Relaxed surfaces of ThRuAsN (P4/nmm)

Miller indices refer to the conventional cell with roughly a = 4.1 Å, c = 8.4 Å. A slab's termination, or an adsorbate's site, needn't be the most stable one. Unless it was free, the lattice is the bulk crystal's, which may come from another functional.

A (001) slab (4 As, 4 N, 4 Ru and 4 Th atoms), relaxed in r2SCAN with the first 7 atoms held:
16
Lattice="4.1167 0 0 0 4.1167 0 0 0 30.7645" pbc="T T F"
Th 3.088 3.088 12.197
N 3.088 1.029 13.332
N 1.029 3.088 13.332
Th 1.029 1.029 14.467
As 3.088 3.088 16.297
Ru 3.088 1.029 17.576
Ru 1.029 3.088 17.576
As 3.088 3.088 7.892
Ru 3.088 1.029 9.138
Ru 1.029 3.088 9.138
As 1.029 1.029 10.385
As 1.029 1.029 18.841
Th 3.088 3.088 20.421
N 3.088 1.029 21.711
N 1.029 3.088 21.711
Th 1.029 1.029 22.685

A (102) slab (8 As, 8 N, 8 Ru and 8 Th atoms), relaxed in r2SCAN:
32
Lattice="4.1167 0 0 0 11.8248 0 0 0 25.9619" pbc="T T F"
N 1.029 3.825 7.982
Ru 1.029 9.754 7.967
As 1.029 7.411 8.414
Th 1.029 1.595 8.627
As 3.088 10.677 8.641
Th 3.088 4.579 8.694
N 3.088 2.385 9.348
Ru 3.088 8.34 9.328
N 1.029 0.953 10.813
Ru 1.029 6.819 10.759
As 1.029 4.466 11.361
Th 1.029 10.483 11.434
Th 3.088 1.727 11.666
As 3.088 7.736 11.654
Ru 3.088 5.374 12.231
N 3.088 11.301 12.252
Ru 1.029 3.944 13.731
N 1.029 9.841 13.71
As 1.029 1.582 14.308
Th 1.029 7.591 14.296
Th 3.088 10.659 14.528
As 3.088 4.852 14.601
N 3.088 8.364 15.149
Ru 3.088 2.499 15.203
Ru 1.029 0.978 16.634
N 1.029 6.933 16.614
Th 1.029 4.739 17.268
Th 3.088 7.722 17.335
As 1.029 10.465 17.321
As 3.088 1.906 17.548
N 3.088 5.493 17.98
Ru 3.088 11.388 17.995

A (101) slab (6 As, 6 N, 6 Ru and 6 Th atoms), relaxed in r2SCAN:
24
Lattice="4.1167 0 0 0 9.4331 0 0 0 25.996" pbc="T T F"
As 1.029 6.185 7.868
N 1.029 2.569 8.473
Ru 3.088 7.129 8.504
Th 3.088 3.485 8.922
Th 1.029 0.597 9.707
N 3.088 1.589 10.201
Ru 1.029 6.277 10.256
As 3.088 7.452 10.864
As 1.029 4.211 11.523
N 1.029 0.673 12.047
Ru 3.088 5.359 12.069
Th 3.088 1.698 12.581
Th 1.029 8.185 13.415
Ru 1.029 4.525 13.927
N 3.088 9.21 13.949
As 3.088 5.672 14.473
As 1.029 2.431 15.132
Ru 3.088 3.606 15.74
N 1.029 8.294 15.795
Th 3.088 9.286 16.289
Th 1.029 6.399 17.074
Ru 1.029 2.754 17.492
N 3.088 7.314 17.523
As 3.088 3.698 18.128

A (213) slab (14 As, 14 N, 14 Ru and 14 Th atoms), relaxed in r2SCAN:
56
Lattice="9.2053 0 0 -1.8411 10.1263 0 0 0 25.9552" pbc="T T F"
As 3.251 5.774 8.051
Th 5.756 7.867 8.137
N 4.075 9.239 8.062
Ru 5.34 4.5 8.151
As 0.292 3.344 8.639
N 6.716 9.667 8.769
Th 6.915 1.128 8.888
Ru 7.688 4.797 8.852
Ru 1.386 5.259 9.448
As -0.459 6.875 9.536
Th 2.303 8.928 9.46
N 2.44 0.203 9.589
N 5.099 0.739 10.268
Ru 4.119 5.803 10.26
Th 3.205 2.18 10.415
As 5.948 4.192 10.418
Th -1.31 9.891 10.747
N 7.839 1.245 10.992
Ru 6.905 6.329 11.061
As 5.041 7.877 11.162
As 2.27 5.201 11.738
N 1.385 1.745 11.785
Ru 0.448 6.782 11.803
Th -0.448 3.175 11.988
Th 6.011 0.784 12.422
N 4.134 2.219 12.576
Ru 3.202 7.268 12.582
As 1.372 8.849 12.668
As 7.833 6.214 13.288
N 6.912 2.717 13.379
Ru 6.003 7.795 13.373
Th 5.035 4.152 13.534
Th 2.289 1.762 13.967
N 0.456 3.191 14.17
Ru -0.448 8.28 14.152
As 6.936 9.862 14.218
As 4.164 7.186 14.793
Ru 2.3 8.733 14.894
N 3.208 3.691 14.963
Th 1.31 5.171 15.208
As 5.099 0.744 15.537
Th 7.841 2.756 15.54
N 5.948 4.197 15.687
Ru 5.086 9.259 15.695
N -0.599 4.733 16.366
As 0.459 8.187 16.419
Th 6.902 6.135 16.495
Ru -1.386 9.804 16.507
Ru 3.359 0.139 17.103
Th 4.131 3.809 17.067
N 2.49 5.395 17.186
As 1.549 1.592 17.316
Ru 5.706 0.437 17.804
Th 3.45 7.195 17.819
N 5.13 5.824 17.894
As 5.955 9.288 17.904

A (106) slab (16 As, 16 N, 16 Ru and 16 Th atoms), relaxed in r2SCAN with the first 31 atoms held:
64
Lattice="4.1167 0 0 0 26.1179 0 0 0 29.2737" pbc="T T F"
Th 3.088 9.373 12.099
As 3.088 22.478 12.235
N 1.029 5.11 12.364
Ru 1.029 18.169 12.364
N 3.088 3.164 13.033
Ru 3.088 16.223 13.033
As 1.029 11.914 13.161
Th 1.029 25.02 13.297
Th 3.088 5.479 13.437
As 3.088 18.585 13.573
N 1.029 1.217 13.701
Ru 1.029 14.276 13.701
Ru 3.088 12.33 14.37
N 3.088 25.388 14.37
As 1.029 8.021 14.499
Th 1.029 21.126 14.635
Th 3.088 1.586 14.775
As 3.088 14.692 14.911
Ru 1.029 10.383 15.039
N 1.029 23.442 15.039
Ru 3.088 8.436 15.708
N 3.088 21.495 15.708
As 1.029 4.127 15.837
Th 1.029 17.233 15.973
Th 3.088 23.811 16.113
As 3.088 10.798 16.248
Ru 1.029 6.49 16.377
N 1.029 19.549 16.377
Ru 3.088 4.543 17.046
N 3.088 17.602 17.046
As 1.029 0.234 17.175
As 1.029 1.454 7.997
Ru 1.029 3.768 8.478
Ru 3.088 1.905 9.185
As 1.029 23.635 9.223
As 3.088 4.303 9.508
Ru 1.029 25.984 9.771
Ru 3.088 24.034 10.408
As 1.029 19.724 10.532
Th 1.029 6.703 10.702
As 3.088 0.259 10.961
N 1.029 8.991 11.141
Ru 1.029 22.071 11.058
N 3.088 7.103 11.713
Ru 3.088 20.127 11.727
As 1.029 15.819 11.843
Th 1.029 2.772 11.934
Th 1.029 13.269 17.086
Th 3.088 19.878 17.33
As 3.088 6.9 17.569
Ru 1.029 2.584 17.665
N 1.029 15.652 17.768
Ru 3.088 0.676 18.241
N 3.088 13.671 18.326
Th 1.029 9.318 18.421
Th 3.088 15.901 18.677
As 3.088 2.964 18.913
N 1.029 11.7 18.949
N 3.088 9.726 19.643
Th 1.029 5.417 19.724
Th 3.088 11.979 19.884
N 1.029 7.747 20.253
N 3.088 5.823 20.772
Th 3.088 7.98 21.192

A (203) slab (14 As, 14 N, 14 Ru and 14 Th atoms), relaxed in r2SCAN:
56
Lattice="4.1167 0 0 0 20.9922 0 0 0 27.2711" pbc="T T F"
N 1.029 1.749 8.014
As 1.029 5.377 8.003
Th 3.088 2.587 8.624
Ru 3.088 6.19 8.79
Ru 1.029 16.881 8.766
Th 1.029 20.61 8.95
As 3.088 17.882 9.33
As 1.029 14.611 9.515
N 3.088 0.495 9.56
N 1.029 10.946 9.559
Th 3.088 11.776 10.15
Ru 3.088 15.651 10.3
Ru 1.029 5.043 10.374
Th 1.029 8.803 10.449
N 3.088 9.701 11.103
As 3.088 6.089 11.17
N 1.029 20.264 11.201
As 1.029 2.804 11.305
Th 3.088 0.154 11.945
Ru 1.029 14.332 11.918
Ru 3.088 3.836 12.041
Th 1.029 18.072 12.112
As 3.088 15.365 12.685
N 1.029 8.478 12.771
As 1.029 12.075 12.81
N 3.088 18.993 12.819
Th 3.088 9.392 13.467
Ru 3.088 13.098 13.551
Ru 1.029 2.648 13.72
Th 1.029 6.353 13.804
As 3.088 3.671 14.462
N 3.088 7.268 14.5
N 1.029 17.744 14.452
As 1.029 0.38 14.586
Ru 1.029 11.91 15.231
Th 3.088 18.665 15.159
Th 1.029 15.591 15.326
Ru 3.088 1.413 15.353
As 3.088 12.942 15.966
As 1.029 9.657 16.102
N 3.088 16.474 16.071
N 1.029 6.045 16.168
Th 3.088 6.942 16.822
Ru 3.088 10.703 16.897
Ru 1.029 0.095 16.971
Th 1.029 3.969 17.121
N 3.088 4.8 17.712
N 1.029 15.251 17.711
As 3.088 1.134 17.757
As 1.029 18.855 17.941
Th 3.088 16.127 18.321
Ru 1.029 9.555 18.481
Ru 3.088 19.857 18.505
Th 1.029 13.158 18.647
As 3.088 10.368 19.268
N 3.088 13.997 19.257

A (103) slab (10 As, 10 N, 10 Ru and 10 Th atoms), relaxed in r2SCAN with the first 13 atoms held:
40
Lattice="4.1167 0 0 0 14.9855 0 0 0 27.2781" pbc="T T F"
Th 1.029 12.505 11.538
Th 3.088 0.502 12.243
Ru 1.029 5.655 12.473
N 3.088 13.148 12.473
As 1.029 3.235 12.585
As 3.088 6.379 13.527
Ru 3.088 3.959 13.639
N 1.029 11.452 13.639
Th 1.029 9.112 13.87
Th 3.088 12.094 14.574
Ru 1.029 2.262 14.805
N 3.088 9.755 14.805
As 1.029 14.827 14.917
Ru 1.029 12.501 7.962
As 1.029 10.145 8.104
As 3.088 13.292 8.801
N 1.029 3.282 9.097
Ru 3.088 10.893 9.137
Th 1.029 0.969 9.27
Th 3.088 3.896 9.932
N 3.088 1.608 10.139
As 1.029 6.662 10.245
Ru 1.029 9.078 10.225
Ru 3.088 7.343 11.327
As 3.088 9.767 11.281
N 1.029 14.894 11.297
As 3.088 2.997 15.843
Ru 3.088 0.556 15.969
N 1.029 8.048 16.022
Th 1.029 5.723 16.13
Th 3.088 8.768 16.838
Ru 1.029 13.751 17.067
N 3.088 6.35 17.231
As 1.029 11.311 17.283
Ru 3.088 12.091 18.16
As 3.088 14.472 18.156
Th 1.029 2.142 18.294
N 1.029 4.525 18.25
Th 3.088 4.989 19.083
N 3.088 2.775 19.202

A (116) slab (18 As, 18 N, 18 Ru and 18 Th atoms), relaxed in r2SCAN:
72
Lattice="5.8219 0 0 0 19.4188 0 0 0 26.826" pbc="T T F"
As 0 2.027 7.916
Th 2.911 11.89 8.063
Ru 1.586 3.803 8.521
Ru 4.236 3.803 8.521
N 1.559 13.578 8.553
N 4.263 13.578 8.553
As 0 5.556 8.717
Th 2.911 15.212 9.15
As 2.911 18.688 9.084
Th 0 8.993 9.317
N 1.46 10.817 9.497
N 4.362 10.817 9.497
Ru 1.455 1.148 9.621
Ru 4.367 1.148 9.621
Th 0 12.734 10.012
As 2.911 2.945 10.33
As 0 16.111 10.368
Th 2.911 6.292 10.538
N 1.454 8.216 10.834
N 4.368 8.216 10.834
Ru 1.467 17.946 10.899
Ru 4.355 17.946 10.899
Th 2.911 10.011 11.251
As 0 0.394 11.392
Th 0 3.743 11.737
As 2.911 13.398 11.665
Ru 1.452 15.284 12.141
Ru 4.37 15.284 12.141
N 1.449 5.594 12.154
N 4.373 5.594 12.154
Th 0 7.353 12.587
As 2.911 17.159 12.671
As 0 10.793 12.893
Th 2.911 1.166 12.989
N 1.447 2.946 13.413
N 4.375 2.946 13.413
Ru 1.441 12.656 13.413
Ru 4.381 12.656 13.413
Th 2.911 4.726 13.837
As 0 14.519 13.933
As 2.911 8.152 14.155
Th 0 17.958 14.239
N 1.449 0.299 14.671
N 4.373 0.299 14.671
Ru 1.452 10.028 14.685
Ru 4.37 10.028 14.685
Th 0 2.149 15.089
As 2.911 11.913 15.161
As 0 5.499 15.434
Th 2.911 15.301 15.575
Ru 1.467 7.365 15.927
Ru 4.355 7.365 15.927
N 1.454 17.096 15.992
N 4.368 17.096 15.992
Th 2.911 19.02 16.288
As 2.911 2.947 16.496
As 0 9.2 16.458
Th 0 12.577 16.814
Ru 1.455 4.744 17.205
Ru 4.367 4.744 17.205
N 1.46 14.494 17.329
N 4.362 14.494 17.329
Th 0 16.319 17.509
As 2.911 6.624 17.742
Th 2.911 10.1 17.676
As 0 0.337 18.109
Ru 1.586 2.09 18.305
Ru 4.236 2.09 18.305
N 1.559 11.733 18.273
N 4.263 11.733 18.273
Th 2.911 13.422 18.763
As 0 3.866 18.91

A (214) slab (16 As, 16 N, 16 Ru and 16 Th atoms), relaxed in r2SCAN:
64
Lattice="9.2053 0 0 3.6821 11.2369 0 0 0 26.0494" pbc="T T F"
N 11.486 7.647 7.939
As 2.422 0.712 7.968
Ru 9.765 2.087 8.011
Th 3.955 6.298 8.188
As 10.598 4.276 8.362
Th 3.287 9.733 8.502
N 4.917 8.16 8.588
Ru 3.345 2.767 8.686
As 7.713 1.813 9.202
Ru 5.782 3.283 9.234
N 7.99 8.91 9.319
Th 9.698 7.524 9.368
As 6.885 5.442 9.69
Ru 8.721 3.887 9.902
N 10.655 9.553 9.887
Th 8.742 11.005 9.865
Th 6.088 8.644 10.532
N 4.176 10.138 10.55
Ru 2.276 4.529 10.603
As 4.106 2.95 10.94
Th 1.387 0.97 11.213
As 3.211 6.698 11.177
Ru 5.068 5.139 11.279
N 6.921 10.758 11.271
Ru 7.808 5.738 11.945
N 5.993 0.11 11.973
Th 11.544 9.903 12.03
As 9.625 4.154 12.131
As 8.732 7.894 12.547
N 8.753 0.725 12.65
Th 6.91 2.174 12.628
Ru 10.567 6.333 12.672
N 2.293 1.31 13.4
Ru 4.161 6.94 13.377
Th 7.818 11.098 13.421
As 5.996 5.379 13.502
As 5.103 9.118 13.918
Th 3.185 3.369 14.019
N 5.054 1.925 14.077
Ru 6.921 7.534 14.104
Th 0.454 1.065 14.836
N 7.807 2.514 14.778
Ru 9.66 8.133 14.771
As 2.312 6.574 14.873
As 10.623 10.322 15.11
Ru 3.247 8.743 15.446
N 1.347 3.135 15.5
Th 8.641 4.628 15.517
Ru 6.008 9.386 16.147
Th 5.986 2.267 16.185
N 4.073 3.719 16.163
As 7.843 7.83 16.359
N 6.739 4.362 16.73
Th 5.031 5.748 16.681
As 3.333 0.222 16.848
Ru 8.947 9.989 16.816
Ru 11.384 10.506 17.363
Th 2.236 3.539 17.548
N 9.811 5.112 17.461
As 4.131 8.996 17.687
Th 10.774 6.974 17.861
Ru 4.963 11.186 18.038
As 8.624 1.323 18.082
N 3.242 5.625 18.11

A (114) slab (14 As, 14 N, 14 Ru and 14 Th atoms), relaxed in r2SCAN:
56
Lattice="5.8219 0 0 0 14.4089 0 0 0 26.2598" pbc="T T F"
As 0 3.168 7.83
As 0 6.786 8.023
Th 0 10.469 7.996
Ru 1.594 5.04 8.135
Ru 4.228 5.04 8.135
N 1.351 12.297 8.135
N 4.47 12.297 8.135
Th 0 13.958 8.401
As 2.911 0.78 9.487
N 1.453 9.838 9.632
N 4.369 9.838 9.632
Ru 1.445 2.691 9.709
Ru 4.377 2.691 9.709
Th 2.911 7.952 9.666
Th 2.911 11.76 9.731
As 2.911 4.591 10.085
Th 0 5.638 11.341
As 0 12.766 11.267
Ru 1.462 0.294 11.383
Ru 4.36 0.294 11.383
N 1.453 7.515 11.402
N 4.369 7.515 11.402
Th 0 9.345 11.459
As 0 2.23 11.595
As 2.911 10.421 12.976
Th 2.911 3.313 13.059
N 1.449 5.147 13.13
N 4.373 5.147 13.13
Ru 1.47 12.351 13.13
Ru 4.352 12.351 13.13
Th 2.911 6.981 13.201
As 2.911 14.282 13.284
As 0 8.063 14.665
Th 0 0.949 14.8
N 1.453 2.778 14.858
N 4.369 2.778 14.858
Th 0 4.656 14.919
Ru 1.462 10 14.877
Ru 4.36 10 14.877
As 0 11.936 14.993
As 2.911 5.702 16.174
Th 2.911 12.943 16.529
N 1.453 0.456 16.628
N 4.369 0.456 16.628
Th 2.911 2.342 16.594
Ru 1.445 7.603 16.551
Ru 4.377 7.603 16.551
As 2.911 9.514 16.773
Th 0 10.744 17.859
Ru 1.594 5.253 18.124
Ru 4.228 5.253 18.124
N 1.351 12.406 18.125
N 4.47 12.406 18.125
As 0 3.507 18.237
Th 0 14.234 18.264
As 0 7.126 18.43

A (215) slab (18 As, 18 N, 18 Ru and 18 Th atoms), relaxed in r2SCAN with the first 27 atoms held:
72
Lattice="9.2053 0 0 0 12.5209 0 0 0 26.8518" pbc="T T F"
Th 1.381 1.615 11.344
N 3.222 0.169 11.554
Ru 7.825 6.429 11.554
As 0.46 4.886 11.87
As 8.745 8.649 11.862
N 5.983 0.846 12.178
Ru 1.381 7.106 12.178
Th 7.825 11.92 12.388
Th 6.904 2.968 12.592
N 8.745 1.522 12.802
Ru 4.142 7.783 12.802
As 5.983 6.239 13.118
As 5.063 10.003 13.11
N 2.301 2.199 13.426
Ru 6.904 8.46 13.426
Th 4.142 0.753 13.636
Th 3.222 4.322 13.84
N 5.063 2.876 14.05
Ru 0.46 9.136 14.05
As 2.301 7.593 14.366
As 1.381 11.357 14.358
N 7.825 3.553 14.674
Ru 3.222 9.813 14.674
Th 0.46 2.107 14.884
Th 8.745 5.675 15.087
N 1.381 4.229 15.298
Ru 5.983 10.49 15.298
Ru 0.575 2.469 7.964
As 2.407 1.067 8.143
As 1.459 4.675 8.135
Ru 3.379 3.147 8.626
N 7.777 9.233 8.565
Th 0.24 7.893 8.946
Th 8.792 11.354 8.902
As 7.743 2.239 9.169
Ru 5.802 3.656 9.159
N 1.21 9.796 9.155
As 6.85 5.867 9.353
Ru 8.738 4.372 9.699
N 4.284 10.654 9.795
Th 5.99 9.268 9.986
Th 5.037 0.268 10.115
Ru 2.301 5.094 10.34
N 6.949 11.347 10.294
As 3.237 7.3 10.599
As 4.097 3.536 10.863
N 0.471 11.998 10.891
Ru 5.064 5.746 10.96
Th 2.379 10.51 11.031
As 6.933 0.192 15.427
As 7.834 8.938 15.581
Ru 8.748 11.171 15.933
N 4.132 4.868 15.994
Th 5.998 3.423 16.102
Th 4.985 7.063 16.449
Ru 2.313 11.874 16.538
N 6.891 5.577 16.623
As 3.331 1.505 16.948
As 4.153 10.347 16.893
Ru 5.257 0.024 17.141
N 0.436 6.247 17.156
Th 2.279 4.784 17.331
Th 1.425 8.339 17.445
Ru 7.687 0.662 17.645
N 3.09 6.903 17.726
As 0.444 11.726 18.106
Ru 1.258 1.434 18.156
As 8.573 2.811 18.243
N 6.17 7.77 18.337
Th 7.122 9.699 18.45
Th 7.845 6.274 18.557
N 8.822 8.376 18.855

A (115) slab (16 As, 16 N, 16 Ru and 16 Th atoms), relaxed in r2SCAN with the first 24 atoms held:
64
Lattice="5.8219 0 0 2.911 16.8487 0 0 0 27.2363" pbc="T T F"
Ru 1.455 4.275 11.723
Ru 4.366 4.275 11.723
As 5.822 6.177 12.094
Th 5.822 9.613 12.209
N 4.366 11.443 12.456
N 7.277 11.443 12.456
Th 5.822 13.272 12.704
As 5.822 16.708 12.818
Ru 1.455 1.761 13.19
Ru 4.366 1.761 13.19
As 2.911 3.662 13.561
Th 2.911 7.099 13.676
N 4.366 8.928 13.923
N 7.277 8.928 13.923
Th 2.911 10.757 14.17
As 2.911 14.194 14.285
Ru 4.366 16.095 14.656
Ru 7.277 16.095 14.656
As 5.822 1.148 15.027
Th 5.822 4.584 15.142
N 1.455 6.413 15.389
N 4.366 6.413 15.389
Th 5.822 8.242 15.636
As 5.822 11.679 15.751
Th 5.822 0.596 7.91
N 1.353 2.309 8.282
N 4.469 2.309 8.282
As 5.822 7.52 8.45
Th 5.822 3.978 8.776
Ru 4.225 9.359 8.948
Ru 7.419 9.359 8.948
As 5.822 11.122 9.028
Th 5.822 14.649 9.349
N 4.362 16.469 9.417
N 7.282 16.469 9.417
Th 2.911 1.577 9.802
As 2.911 4.978 9.892
Ru 1.443 6.856 10.277
Ru 4.379 6.856 10.277
As 2.911 8.709 10.838
Th 2.911 12.023 10.769
N 4.367 13.966 10.921
N 7.277 13.966 10.921
Th 2.911 15.8 11.223
As 5.822 2.352 11.387
Ru 4.357 13.569 16.116
Ru 7.287 13.569 16.116
As 5.822 15.446 16.501
Th 2.911 2.002 16.634
N 1.452 3.908 16.91
N 4.37 3.908 16.91
As 2.911 9.214 16.989
Th 2.911 5.79 17.078
Ru 4.365 11.057 17.573
Ru 7.279 11.057 17.573
Th 2.911 16.525 17.763
As 2.911 12.971 17.977
N 1.351 1.311 18.168
N 4.471 1.311 18.168
Th 5.822 3.122 18.481
As 5.822 6.748 18.815
Ru 1.587 8.502 18.864
Ru 4.235 8.502 18.864
As 5.822 10.315 19.335
